Relaxed structures from a DFT study of an adatom of H on free-standing monolayer GaTe

They can include metastable forms and reference structures, such as a clean host or a free molecule. Learned potentials proposed many of the starting structures, and made any amorphous part.

A slab (Ga72HTe72, charge +2, net moment 1 μB), relaxed in r2SCAN+rVV10:
145
Lattice="24.3866 0 0 -12.1933 21.1194 0 0 0 21" pbc="T T F"
Te 0.007 2.372 7.434
Te 20.316 2.372 7.432
Te 8.11 16.408 7.434
Te 12.213 16.408 7.433
Te -10.135 19.939 7.434
Te 6.071 19.938 7.433
Te 4.061 2.344 7.48
Te 8.125 2.339 7.483
Te 12.198 2.339 7.484
Te 16.262 2.344 7.48
Te -2.032 5.865 7.473
Te 2.037 5.868 7.463
Te 6.088 5.866 7.486
Te 10.162 5.866 7.518
Te 14.235 5.866 7.486
Te 18.286 5.868 7.463
Te -4.07 9.379 7.484
Te 0.007 9.379 7.483
Te 4.066 9.386 7.458
Te 8.125 9.394 7.487
Te 12.198 9.394 7.486
Te 16.257 9.385 7.458
Te -6.105 12.904 7.486
Te -2.031 12.905 7.518
Te 2.042 12.904 7.485
Te 6.097 12.902 7.463
Te 10.162 12.912 7.48
Te 14.225 12.902 7.463
Te -8.13 16.427 7.474
Te -4.067 16.435 7.488
Te 0.004 16.435 7.487
Te 4.066 16.427 7.474
Te -6.092 19.949 7.463
Te -2.032 19.948 7.458
Te 2.029 19.949 7.463
Te 10.161 19.946 7.58
Ga 0.069 0.04 8.676
Ga 20.252 0.041 8.675
Ga 2.033 3.531 8.729
Ga 6.094 3.517 8.734
Ga 10.162 3.501 8.732
Ga 14.229 3.517 8.735
Ga 18.29 3.531 8.729
Ga 22.355 3.515 8.714
Ga 0.006 7.028 8.732
Ga 4.056 7.05 8.734
Ga 8.115 7.048 8.731
Ga 12.209 7.048 8.731
Ga 16.267 7.05 8.735
Ga 20.317 7.028 8.732
Ga -2.031 10.539 8.729
Ga 2.044 10.552 8.734
Ga 6.083 10.562 8.735
Ga 10.162 10.564 8.734
Ga 14.24 10.562 8.735
Ga 18.279 10.552 8.733
Ga -4.08 14.088 8.729
Ga 0.017 14.088 8.73
Ga 4.078 14.08 8.733
Ga 8.119 14.074 8.73
Ga 12.204 14.074 8.73
Ga 16.245 14.08 8.732
Ga 10.162 17.519 8.676
Ga -6.104 17.612 8.732
Ga -2.031 17.615 8.733
Ga 2.041 17.611 8.733
Ga 6.102 17.602 8.715
Ga 14.221 17.603 8.715
Ga -8.119 21.114 8.73
Ga -4.06 21.108 8.735
Ga -0.004 21.108 8.735
Ga 4.055 21.114 8.73
Ga 0.251 0.145 11.093
Ga 20.073 0.144 11.092
Ga -2.032 3.522 11.142
Ga 10.162 17.311 11.094
Ga -10.159 17.599 11.143
Ga 6.096 17.599 11.143
Ga 4.099 0.001 11.161
Ga 16.225 0.001 11.162
Ga 2.051 3.548 11.161
Ga 6.098 3.519 11.164
Ga 10.162 3.502 11.166
Ga 14.226 3.519 11.164
Ga 18.273 3.548 11.161
Ga 0.007 7.03 11.159
Ga 8.115 7.047 11.167
Ga 12.208 7.047 11.167
Ga 20.316 7.03 11.159
Ga 4.059 7.053 11.161
Ga 16.264 7.052 11.161
Ga -2.031 10.54 11.165
Ga 2.044 10.552 11.163
Ga 6.082 10.559 11.161
Ga 10.162 10.56 11.164
Ga 14.241 10.559 11.161
Ga 18.279 10.552 11.163
Ga -4.079 14.087 11.165
Ga 0.017 14.087 11.166
Ga 4.077 14.079 11.16
Ga 8.113 14.05 11.162
Ga 12.21 14.051 11.162
Ga 16.246 14.079 11.16
Ga -6.102 17.611 11.16
Ga -2.031 17.615 11.164
Ga 2.039 17.611 11.16
Ga -4.056 21.109 11.161
Ga -0.007 21.109 11.162
Te 10.162 19.947 11.899
Te 4.064 2.346 12.422
Te 8.126 2.339 12.416
Te 12.197 2.339 12.416
Te 16.259 2.346 12.422
Te 0.006 2.38 12.449
Te 20.317 2.379 12.449
Te -2.032 5.857 12.414
Te 2.038 5.875 12.436
Te 6.089 5.867 12.413
Te 10.162 5.866 12.381
Te 14.235 5.867 12.414
Te 18.285 5.875 12.436
Te -4.069 9.379 12.412
Te 0.006 9.379 12.413
Te 4.065 9.386 12.441
Te 8.124 9.393 12.413
Te 12.199 9.393 12.413
Te 16.258 9.386 12.441
Te -6.105 12.905 12.411
Te -2.031 12.905 12.378
Te 2.042 12.905 12.412
Te 6.092 12.897 12.437
Te 10.162 12.908 12.422
Te 14.231 12.897 12.437
Te -8.137 16.431 12.414
Te -4.068 16.434 12.409
Te 0.005 16.434 12.41
Te 4.074 16.431 12.415
Te -10.129 19.935 12.45
Te -6.085 19.947 12.437
Te -2.032 19.948 12.441
Te 2.022 19.947 12.438
Te 6.066 19.935 12.45
Te 8.103 16.405 12.45
Te 12.22 16.405 12.45
H 10.156 19.947 13.568

A slab (Ga72HTe72, charge +1), relaxed in r2SCAN+rVV10:
145
Lattice="24.3866 0 0 -12.1933 21.1194 0 0 0 21" pbc="T T F"
Te 0.008 2.375 7.44
Te 20.316 2.375 7.44
Te 8.108 16.404 7.441
Te 12.216 16.404 7.441
Te -10.131 19.937 7.441
Te 6.069 19.937 7.443
Te 4.069 2.347 7.489
Te 8.131 2.347 7.48
Te 12.191 2.347 7.48
Te 16.254 2.348 7.488
Te -2.032 5.873 7.482
Te 2.038 5.873 7.481
Te 6.1 5.866 7.48
Te 10.162 5.865 7.481
Te 14.224 5.867 7.48
Te 18.285 5.873 7.48
Te -4.064 9.388 7.48
Te 0 9.388 7.48
Te 4.064 9.385 7.479
Te 8.13 9.382 7.479
Te 12.194 9.382 7.48
Te 16.259 9.386 7.48
Te -6.093 12.904 7.48
Te -2.032 12.905 7.481
Te 2.03 12.904 7.48
Te 6.093 12.896 7.48
Te 10.162 12.901 7.488
Te 14.23 12.896 7.481
Te -8.122 16.421 7.482
Te -4.061 16.424 7.48
Te -0.002 16.424 7.48
Te 4.059 16.421 7.483
Te -6.086 19.945 7.48
Te -2.032 19.944 7.479
Te 2.023 19.946 7.48
Te 10.162 19.945 7.585
Ga 0.073 0.041 8.676
Ga 8.138 0.004 8.743
Ga 12.185 0.004 8.743
Ga 16.242 -0.002 8.736
Ga 20.252 0.041 8.677
Ga -2.032 3.522 8.717
Ga 2.039 3.532 8.735
Ga 6.108 3.525 8.744
Ga 10.161 3.522 8.743
Ga 14.215 3.525 8.743
Ga 18.284 3.532 8.735
Ga -4.069 7.046 8.74
Ga 0.005 7.046 8.74
Ga 4.074 7.043 8.743
Ga 8.132 7.037 8.743
Ga 12.191 7.037 8.743
Ga 16.249 7.043 8.743
Ga 6.097 10.548 8.743
Ga 10.161 10.546 8.743
Ga 14.226 10.548 8.743
Ga -6.097 10.558 8.744
Ga -2.032 10.561 8.743
Ga 2.033 10.558 8.743
Ga -8.124 14.07 8.741
Ga -4.062 14.077 8.743
Ga -0.001 14.077 8.743
Ga 4.061 14.069 8.741
Ga 8.121 14.066 8.735
Ga 12.202 14.066 8.735
Ga 10.162 17.515 8.677
Ga -10.157 17.597 8.718
Ga -6.087 17.599 8.74
Ga -2.032 17.599 8.743
Ga 2.023 17.599 8.741
Ga 6.094 17.596 8.719
Ga -8.113 21.117 8.735
Ga 0.252 0.145 11.092
Ga 20.069 0.145 11.094
Ga -2.032 3.53 11.145
Ga 10.162 17.305 11.093
Ga -10.151 17.592 11.146
Ga 6.088 17.593 11.147
Ga 4.104 0.005 11.166
Ga 8.142 0.005 11.169
Ga 12.182 0.005 11.169
Ga 16.219 0.005 11.167
Ga 2.058 3.549 11.166
Ga 6.111 3.527 11.17
Ga 10.161 3.522 11.17
Ga 14.212 3.527 11.169
Ga 18.265 3.55 11.165
Ga -4.071 7.048 11.166
Ga 0.007 7.048 11.166
Ga 4.077 7.046 11.169
Ga 8.132 7.036 11.17
Ga 12.19 7.037 11.17
Ga 16.247 7.046 11.169
Ga 6.096 10.545 11.169
Ga 10.162 10.542 11.169
Ga 14.227 10.545 11.169
Ga -6.097 10.558 11.171
Ga -2.032 10.561 11.169
Ga 2.034 10.558 11.17
Ga 8.115 14.042 11.166
Ga 12.208 14.041 11.166
Ga -8.123 14.068 11.167
Ga -4.062 14.077 11.169
Ga -0.001 14.077 11.169
Ga 4.06 14.068 11.166
Ga -6.085 17.599 11.166
Ga -2.032 17.599 11.17
Ga 2.022 17.599 11.166
Te 10.16 19.944 11.891
Te 4.07 2.348 12.427
Te 8.132 2.347 12.435
Te 12.191 2.346 12.435
Te 16.252 2.349 12.426
Te 0.006 2.38 12.447
Te 20.316 2.381 12.447
Te -2.032 5.862 12.417
Te 2.04 5.879 12.433
Te 6.1 5.867 12.435
Te 10.162 5.865 12.434
Te 14.223 5.868 12.435
Te 18.283 5.879 12.433
Te -4.063 9.387 12.433
Te 0 9.387 12.432
Te 4.064 9.386 12.435
Te 8.129 9.382 12.435
Te 12.194 9.382 12.435
Te 16.259 9.386 12.436
Te -6.094 12.905 12.433
Te -2.032 12.905 12.432
Te 2.031 12.905 12.433
Te 6.089 12.893 12.433
Te 10.162 12.898 12.425
Te 14.234 12.892 12.434
Te -8.131 16.426 12.418
Te -4.063 16.423 12.433
Te 0 16.423 12.432
Te 4.067 16.426 12.418
Te 8.102 16.402 12.448
Te 12.221 16.402 12.449
Te -10.128 19.933 12.446
Te -6.081 19.944 12.433
Te -2.032 19.944 12.435
Te 2.018 19.944 12.434
Te 6.063 19.933 12.449
H 10.156 19.939 13.56

A slab (Ga72HTe72, net moment 1 μB), relaxed in r2SCAN+rVV10:
145
Lattice="24.3866 0 0 -12.1933 21.1194 0 0 0 21" pbc="T T F"
Te 16.256 2.349 7.449
Te 20.325 2.381 7.415
Te 6.068 19.927 7.416
Te 0.004 2.333 7.507
Te 4.063 2.348 7.481
Te 8.124 2.349 7.471
Te 12.188 2.349 7.454
Te -2.027 5.87 7.469
Te 2.032 5.864 7.48
Te 6.094 5.869 7.477
Te 10.157 5.872 7.466
Te 14.222 5.874 7.455
Te 18.287 5.879 7.454
Te -4.064 9.393 7.468
Te 0.002 9.388 7.477
Te 4.065 9.389 7.481
Te 8.128 9.392 7.48
Te 12.19 9.394 7.474
Te 16.255 9.397 7.465
Te -6.1 12.913 7.48
Te -2.033 12.909 7.475
Te 2.034 12.907 7.478
Te 6.101 12.912 7.484
Te 10.161 12.911 7.486
Te 14.224 12.916 7.482
Te -8.137 16.432 7.496
Te -4.07 16.428 7.479
Te -0.003 16.425 7.469
Te 4.066 16.422 7.472
Te 8.145 16.434 7.514
Te 12.183 16.44 7.529
Te -10.176 19.949 7.526
Te -6.103 19.945 7.478
Te -2.041 19.946 7.464
Te 2.021 19.945 7.455
Te 10.155 19.95 7.482
Ga 4.07 0.007 8.749
Ga 8.126 0.002 8.729
Ga 12.187 0.003 8.716
Ga 20.278 0.026 8.664
Ga 2.037 3.522 8.748
Ga 6.096 3.522 8.736
Ga 10.161 3.523 8.721
Ga 14.223 3.523 8.708
Ga 18.293 3.526 8.701
Ga 22.346 3.522 8.726
Ga -4.066 7.043 8.72
Ga 0 7.041 8.736
Ga 4.063 7.041 8.739
Ga 8.128 7.043 8.734
Ga 12.192 7.042 8.723
Ga 16.254 7.046 8.716
Ga -6.098 10.562 8.73
Ga -2.032 10.562 8.733
Ga 2.032 10.562 8.739
Ga 6.097 10.564 8.741
Ga 10.16 10.562 8.741
Ga 14.225 10.565 8.733
Ga -8.13 14.082 8.748
Ga -4.064 14.081 8.737
Ga 0 14.081 8.733
Ga 4.064 14.081 8.74
Ga -6.098 17.603 8.745
Ga -2.033 17.602 8.729
Ga 2.031 17.602 8.722
Ga 6.091 17.609 8.73
Ga 4.063 21.117 8.702
Ga 8.131 14.078 8.753
Ga 12.191 14.074 8.755
Ga -10.158 17.599 8.776
Ga 10.156 17.632 8.785
Ga 12.165 21.112 8.778
Ga 12.192 0.003 11.141
Ga 16.258 0 11.13
Ga 20.282 0.02 11.097
Ga 10.164 3.523 11.148
Ga 14.224 3.523 11.133
Ga 18.294 3.521 11.129
Ga -4.067 7.041 11.147
Ga 12.194 7.04 11.149
Ga 16.257 7.041 11.142
Ga 2.031 17.604 11.149
Ga 0.03 -0.001 11.209
Ga 4.089 0.004 11.173
Ga 8.137 0.002 11.155
Ga 2.042 3.526 11.174
Ga 6.099 3.523 11.163
Ga 22.339 3.518 11.153
Ga -0.001 7.039 11.162
Ga 4.065 7.043 11.165
Ga 8.129 7.041 11.159
Ga -6.095 10.558 11.156
Ga -2.032 10.56 11.159
Ga 2.032 10.561 11.165
Ga 6.097 10.562 11.168
Ga 10.161 10.559 11.167
Ga 14.23 10.555 11.159
Ga -8.125 14.076 11.174
Ga -4.061 14.079 11.163
Ga 0.001 14.082 11.159
Ga 4.065 14.083 11.166
Ga 8.131 14.072 11.178
Ga 12.203 14.059 11.179
Ga -10.148 17.594 11.201
Ga -6.09 17.602 11.172
Ga -2.029 17.602 11.155
Ga 6.09 17.616 11.157
Ga 10.18 17.576 11.217
Te 8.136 2.35 12.413
Te 12.198 2.349 12.4
Te 16.259 2.348 12.383
Te 20.309 2.343 12.404
Te -0.005 2.363 12.425
Te 4.073 2.352 12.432
Te -2.04 5.865 12.411
Te 2.033 5.873 12.428
Te 6.099 5.869 12.421
Te 10.164 5.866 12.412
Te 14.227 5.864 12.401
Te 18.286 5.865 12.397
Te -4.064 9.383 12.413
Te -0.002 9.386 12.421
Te 4.064 9.388 12.425
Te 8.129 9.385 12.424
Te 12.197 9.381 12.416
Te 16.261 9.38 12.413
Te -6.09 12.901 12.423
Te -2.029 12.906 12.42
Te 2.031 12.909 12.423
Te 6.093 12.906 12.432
Te 10.162 12.899 12.439
Te 14.237 12.89 12.434
Te -8.111 16.419 12.444
Te -4.055 16.426 12.422
Te 0.003 16.431 12.413
Te 4.061 16.435 12.415
Te 8.113 16.427 12.429
Te -10.121 19.95 12.449
Te -6.076 19.949 12.43
Te -2.025 19.95 12.411
Te 2.032 19.954 12.398
Te 6.09 19.961 12.409
Te 12.214 16.392 12.454
Te 10.287 19.877 12.603
H 11.57 19.151 13.585

A slab (Ga72HTe72, net moment 1 μB), relaxed in r2SCAN+rVV10:
145
Lattice="24.3866 0 0 -12.1933 21.1194 0 0 0 21" pbc="T T F"
Te 8.127 9.381 7.444
Te 12.196 9.381 7.445
Te 6.089 12.897 7.444
Te 10.161 12.904 7.439
Te 14.233 12.897 7.444
Te 8.094 16.409 7.398
Te 12.228 16.409 7.399
Te -0.006 2.328 7.517
Te 4.063 2.344 7.47
Te 8.128 2.344 7.466
Te 12.195 2.344 7.466
Te 16.259 2.343 7.471
Te 20.329 2.328 7.518
Te -2.032 5.856 7.482
Te 2.027 5.86 7.466
Te 6.094 5.861 7.46
Te 10.161 5.861 7.455
Te 14.228 5.861 7.461
Te 18.296 5.86 7.467
Te -4.062 9.381 7.466
Te -0.002 9.381 7.466
Te 4.059 9.379 7.453
Te 16.264 9.379 7.453
Te -6.093 12.905 7.456
Te -2.032 12.905 7.462
Te 2.029 12.905 7.457
Te -8.125 16.43 7.459
Te -4.064 16.428 7.464
Te 0 16.428 7.465
Te 4.061 16.43 7.46
Te -6.101 19.947 7.47
Te -2.032 19.946 7.469
Te 2.038 19.948 7.471
Te 10.161 19.935 7.471
Te -10.175 19.957 7.502
Te 6.112 19.957 7.504
Ga 10.161 17.539 8.646
Ga 4.068 0.003 8.739
Ga 8.128 -0.001 8.727
Ga 12.195 -0.001 8.728
Ga 16.256 0.003 8.741
Ga 2.04 3.521 8.738
Ga 6.097 3.518 8.726
Ga 10.161 3.519 8.722
Ga 14.226 3.518 8.726
Ga 18.283 3.521 8.738
Ga -4.065 7.038 8.732
Ga 0.001 7.037 8.732
Ga 4.062 7.037 8.718
Ga 8.129 7.038 8.712
Ga 12.193 7.038 8.712
Ga 16.26 7.037 8.719
Ga -6.097 10.558 8.717
Ga -2.032 10.559 8.723
Ga 2.033 10.558 8.717
Ga 6.094 10.553 8.706
Ga 10.161 10.557 8.699
Ga 14.228 10.553 8.706
Ga -8.129 14.078 8.71
Ga -4.064 14.079 8.72
Ga 0 14.079 8.72
Ga 4.065 14.078 8.71
Ga 8.124 14.08 8.69
Ga 12.199 14.08 8.69
Ga -6.096 17.599 8.725
Ga -2.032 17.598 8.726
Ga 2.032 17.599 8.726
Ga 6.102 17.589 8.717
Ga 14.221 17.589 8.717
Ga -2.032 3.522 8.761
Ga 8.156 21.095 8.776
Ga 12.167 21.095 8.774
Ga 10.161 3.52 11.148
Ga 4.068 7.046 11.145
Ga 8.131 7.041 11.138
Ga 12.192 7.041 11.138
Ga 16.254 7.047 11.145
Ga -6.099 10.562 11.143
Ga -2.032 10.563 11.149
Ga 2.035 10.562 11.143
Ga 6.097 10.558 11.131
Ga 10.161 10.558 11.125
Ga 14.225 10.559 11.132
Ga -4.065 14.08 11.146
Ga 0.001 14.08 11.146
Ga 4.067 14.078 11.137
Ga 8.128 14.083 11.118
Ga 12.194 14.084 11.118
Ga 16.256 14.078 11.136
Ga 6.109 17.586 11.144
Ga 10.16 17.555 11.078
Ga 14.213 17.587 11.144
Ga 0.013 0.03 11.205
Ga 4.072 0.005 11.164
Ga 8.129 -0.001 11.154
Ga 12.194 0 11.154
Ga 16.251 0.005 11.166
Ga 20.311 0.03 11.208
Ga -2.032 3.535 11.187
Ga 2.049 3.54 11.162
Ga 6.099 3.521 11.152
Ga 14.223 3.521 11.153
Ga 18.273 3.541 11.162
Ga -4.067 7.046 11.159
Ga 0.004 7.046 11.159
Ga -6.099 17.599 11.152
Ga -2.032 17.599 11.152
Ga 2.035 17.599 11.152
Te 8.131 2.348 12.41
Te 12.191 2.348 12.411
Te 0.023 2.385 12.438
Te 4.072 2.352 12.423
Te 16.251 2.352 12.424
Te 20.3 2.386 12.439
Te -2.032 5.886 12.43
Te 2.043 5.884 12.418
Te 6.1 5.872 12.403
Te 10.161 5.869 12.401
Te 14.222 5.872 12.403
Te 18.28 5.884 12.419
Te -4.067 9.395 12.409
Te 0.003 9.395 12.409
Te 4.069 9.392 12.401
Te 8.131 9.389 12.391
Te 12.191 9.39 12.391
Te 16.253 9.392 12.401
Te -6.101 12.908 12.401
Te -2.032 12.909 12.407
Te 2.036 12.908 12.401
Te 6.102 12.904 12.386
Te 10.161 12.908 12.373
Te 14.22 12.904 12.386
Te -8.135 16.422 12.401
Te -4.066 16.425 12.409
Te 0.001 16.425 12.409
Te 4.07 16.421 12.402
Te 8.14 16.416 12.395
Te 12.181 16.417 12.395
Te -10.151 19.933 12.416
Te -6.092 19.944 12.418
Te -2.032 19.945 12.411
Te 2.028 19.944 12.419
Te 6.088 19.933 12.418
Te 10.162 20.091 12.599
H 22.359 0.427 13.602

A slab (Ga72HTe72, net moment 1 μB), relaxed in r2SCAN+rVV10:
145
Lattice="24.3866 0 0 -12.1933 21.1194 0 0 0 21" pbc="T T F"
Te 0.017 2.369 7.44
Te 20.307 2.369 7.44
Te 8.116 16.397 7.444
Te 12.208 16.397 7.447
Te -10.131 19.945 7.445
Te 6.068 19.945 7.441
Te 4.063 2.343 7.5
Te 8.137 2.344 7.488
Te 12.186 2.344 7.488
Te 16.26 2.344 7.496
Te -2.032 5.874 7.49
Te 2.038 5.872 7.506
Te 6.101 5.872 7.489
Te 10.161 5.865 7.506
Te 14.223 5.872 7.489
Te 18.285 5.873 7.505
Te -4.061 9.385 7.491
Te -0.004 9.384 7.49
Te 4.07 9.383 7.488
Te 8.126 9.379 7.492
Te 12.198 9.38 7.492
Te 16.253 9.383 7.49
Te -6.096 12.909 7.495
Te -2.032 12.905 7.507
Te 2.032 12.909 7.492
Te 6.094 12.896 7.511
Te 10.162 12.908 7.506
Te 14.229 12.897 7.513
Te -8.121 16.42 7.497
Te -4.068 16.421 7.494
Te 0.003 16.421 7.491
Te 4.058 16.419 7.493
Te -6.088 19.945 7.509
Te -2.032 19.949 7.488
Te 2.023 19.945 7.505
Te 10.162 19.943 7.641
Ga 0.088 0.048 8.701
Ga 20.235 0.048 8.699
Ga 2.034 3.523 8.75
Ga 18.288 3.524 8.748
Ga 22.355 3.512 8.73
Ga 10.161 17.496 8.703
Ga 6.103 17.6 8.734
Ga 14.221 17.601 8.737
Ga 4.059 21.117 8.748
Ga 8.142 0.006 8.758
Ga 12.181 0.006 8.756
Ga 6.106 3.524 8.756
Ga 10.161 3.516 8.757
Ga 14.217 3.523 8.754
Ga -4.062 7.045 8.754
Ga -0.001 7.045 8.754
Ga 4.078 7.045 8.757
Ga 8.127 7.039 8.759
Ga 12.196 7.039 8.759
Ga 16.245 7.045 8.757
Ga 6.097 10.543 8.761
Ga 10.162 10.547 8.761
Ga 14.225 10.543 8.762
Ga -2.032 10.554 8.757
Ga 2.035 10.557 8.756
Ga 18.288 10.557 8.758
Ga -8.122 14.076 8.761
Ga -4.067 14.08 8.76
Ga 0.004 14.08 8.758
Ga 4.058 14.075 8.758
Ga 8.125 14.074 8.755
Ga 12.197 14.074 8.757
Ga -6.091 17.593 8.759
Ga -2.032 17.6 8.757
Ga 2.027 17.593 8.756
Ga -8.122 21.117 8.752
Ga 20.061 0.148 11.117
Ga 0.261 0.15 11.12
Ga 10.16 17.296 11.122
Ga 4.094 0.003 11.184
Ga 8.146 0.007 11.185
Ga 12.177 0.007 11.183
Ga 16.228 0.003 11.181
Ga -2.031 3.52 11.172
Ga 2.051 3.541 11.182
Ga 6.109 3.525 11.19
Ga 10.161 3.517 11.185
Ga 14.215 3.525 11.188
Ga 18.272 3.542 11.18
Ga -4.063 7.047 11.181
Ga -0.001 7.047 11.18
Ga 4.081 7.049 11.184
Ga 8.128 7.039 11.187
Ga 12.195 7.039 11.187
Ga 16.242 7.048 11.184
Ga 6.096 10.539 11.188
Ga 10.162 10.545 11.195
Ga 14.227 10.539 11.189
Ga -6.098 10.557 11.192
Ga -2.032 10.555 11.185
Ga 2.034 10.557 11.191
Ga -8.121 14.075 11.188
Ga -4.067 14.08 11.187
Ga 0.003 14.08 11.186
Ga 4.056 14.074 11.184
Ga 8.118 14.051 11.188
Ga 12.204 14.051 11.189
Ga -10.16 17.597 11.18
Ga -6.09 17.593 11.186
Ga -2.032 17.599 11.191
Ga 2.025 17.592 11.182
Ga 6.095 17.597 11.177
Te 10.161 19.945 11.891
Te 4.062 2.344 12.444
Te 16.261 2.343 12.442
Te -2.032 5.869 12.441
Te 2.039 5.879 12.435
Te 10.161 5.864 12.439
Te 18.284 5.878 12.435
Te -2.032 12.904 12.438
Te 6.088 12.891 12.44
Te 14.234 12.891 12.443
Te -8.125 16.423 12.449
Te 4.06 16.422 12.444
Te -6.081 19.945 12.439
Te 2.017 19.944 12.436
Te 8.139 2.344 12.456
Te 12.185 2.344 12.454
Te 0.019 2.376 12.484
Te 20.303 2.375 12.481
Te 6.1 5.873 12.456
Te 14.223 5.873 12.456
Te -4.058 9.381 12.453
Te -0.006 9.381 12.452
Te 4.069 9.381 12.459
Te 8.123 9.376 12.459
Te 12.2 9.376 12.46
Te 16.254 9.381 12.459
Te -6.095 12.911 12.456
Te 2.032 12.911 12.454
Te 10.161 12.908 12.45
Te -4.069 16.421 12.455
Te 0.006 16.421 12.454
Te 8.112 16.394 12.489
Te 12.209 16.394 12.49
Te -10.125 19.948 12.486
Te 6.061 19.947 12.483
Te -2.031 19.951 12.458
H 10.158 19.94 13.56

A slab (Ga72HTe72, net moment 1 μB), relaxed in r2SCAN+rVV10:
145
Lattice="24.3866 0 0 -12.1933 21.1194 0 0 0 21" pbc="T T F"
Te 8.128 2.348 7.446
Te 12.195 2.347 7.449
Te 4.06 2.383 7.407
Te 6.098 5.877 7.449
Te 10.162 5.87 7.45
Te -6.069 19.927 7.406
Te -2.024 19.945 7.449
Te -0.004 2.33 7.502
Te 16.259 2.347 7.462
Te 20.322 2.347 7.47
Te -2.034 5.862 7.47
Te 2.025 5.868 7.462
Te 14.226 5.869 7.458
Te 18.289 5.867 7.466
Te -4.068 9.386 7.468
Te -0.005 9.386 7.465
Te 4.061 9.39 7.459
Te 8.129 9.393 7.455
Te 12.193 9.39 7.462
Te 16.256 9.389 7.466
Te -6.103 12.91 7.47
Te -2.037 12.905 7.465
Te 2.029 12.906 7.462
Te 6.097 12.91 7.466
Te 10.16 12.913 7.465
Te 14.225 12.909 7.47
Te -8.147 16.434 7.502
Te -4.069 16.422 7.462
Te 0 16.424 7.459
Te 4.066 16.427 7.466
Te 8.134 16.431 7.481
Te 12.203 16.44 7.515
Te 2.037 19.945 7.455
Te 6.1 19.944 7.465
Te -10.154 19.952 7.475
Te 10.176 19.95 7.514
Ga 4.111 0.029 8.658
Ga 12.197 0.001 8.71
Ga 16.258 -0.001 8.719
Ga 20.314 0.006 8.736
Ga 2.041 3.521 8.72
Ga 6.091 3.524 8.697
Ga 10.161 3.521 8.705
Ga 14.223 3.521 8.715
Ga 18.288 3.52 8.726
Ga 22.347 3.52 8.739
Ga -4.066 7.039 8.727
Ga -0.003 7.04 8.727
Ga 4.063 7.041 8.714
Ga 8.13 7.045 8.711
Ga 12.192 7.04 8.715
Ga 16.256 7.041 8.722
Ga -6.1 10.561 8.727
Ga -2.035 10.56 8.726
Ga 2.029 10.56 8.721
Ga 6.095 10.56 8.718
Ga 10.159 10.563 8.719
Ga 14.224 10.561 8.726
Ga -4.067 14.079 8.727
Ga -0.003 14.079 8.721
Ga 4.061 14.079 8.723
Ga 8.128 14.08 8.731
Ga 12.193 14.072 8.736
Ga 16.253 14.076 8.739
Ga -6.093 17.609 8.72
Ga -2.034 17.601 8.714
Ga 2.03 17.6 8.718
Ga 6.095 17.601 8.731
Ga -4.065 21.115 8.697
Ga -10.157 17.633 8.773
Ga 10.157 17.599 8.759
Ga -12.165 21.11 8.773
Ga 4.1 0.022 11.091
Ga 12.192 0.001 11.136
Ga 16.247 0 11.145
Ga 2.046 3.516 11.147
Ga 6.091 3.519 11.125
Ga 10.16 3.521 11.131
Ga 14.221 3.521 11.141
Ga 4.064 7.039 11.14
Ga 8.127 7.04 11.136
Ga 12.19 7.038 11.141
Ga 16.255 7.04 11.148
Ga 2.029 10.559 11.148
Ga 6.093 10.556 11.145
Ga 10.154 10.553 11.145
Ga -0.004 14.08 11.148
Ga 4.058 14.078 11.15
Ga -6.094 17.616 11.147
Ga -2.035 17.602 11.14
Ga 2.026 17.6 11.145
Ga -4.069 21.117 11.125
Ga 20.293 0.004 11.16
Ga 18.285 3.522 11.152
Ga 22.343 3.524 11.165
Ga -0.002 7.038 11.153
Ga 20.319 7.04 11.153
Ga -2.035 10.56 11.152
Ga 14.223 10.557 11.152
Ga 18.287 10.56 11.153
Ga -4.068 14.082 11.153
Ga 8.122 14.074 11.158
Ga 12.181 14.055 11.161
Ga 16.254 14.071 11.165
Ga 6.087 17.599 11.158
Ga 10.145 17.592 11.184
Ga 14.203 17.573 11.205
Ga 12.156 21.116 11.205
Te 4.075 2.343 12.401
Te 8.125 2.346 12.38
Te 12.188 2.347 12.396
Te 16.249 2.347 12.404
Te 20.311 2.35 12.422
Te 0.002 2.361 12.419
Te -2.036 5.871 12.418
Te 2.035 5.864 12.404
Te 6.098 5.864 12.392
Te 10.157 5.863 12.396
Te 14.221 5.866 12.403
Te 18.285 5.868 12.41
Te -4.067 9.387 12.411
Te -0.002 9.386 12.41
Te 4.061 9.383 12.403
Te 8.124 9.38 12.404
Te 12.188 9.382 12.404
Te 16.255 9.384 12.41
Te -6.096 12.904 12.418
Te -2.035 12.908 12.41
Te 2.026 12.905 12.408
Te 6.088 12.9 12.409
Te 10.148 12.889 12.418
Te 14.221 12.898 12.422
Te -8.117 16.425 12.419
Te -4.066 16.432 12.404
Te -0.006 16.428 12.403
Te 4.053 16.424 12.409
Te 8.109 16.416 12.428
Te 12.168 16.387 12.437
Te 2.024 19.947 12.404
Te 6.074 19.946 12.417
Te 10.113 19.946 12.437
Te -6.095 19.959 12.401
Te -2.035 19.951 12.392
Te -10.292 19.873 12.596
H 12.828 19.143 13.594
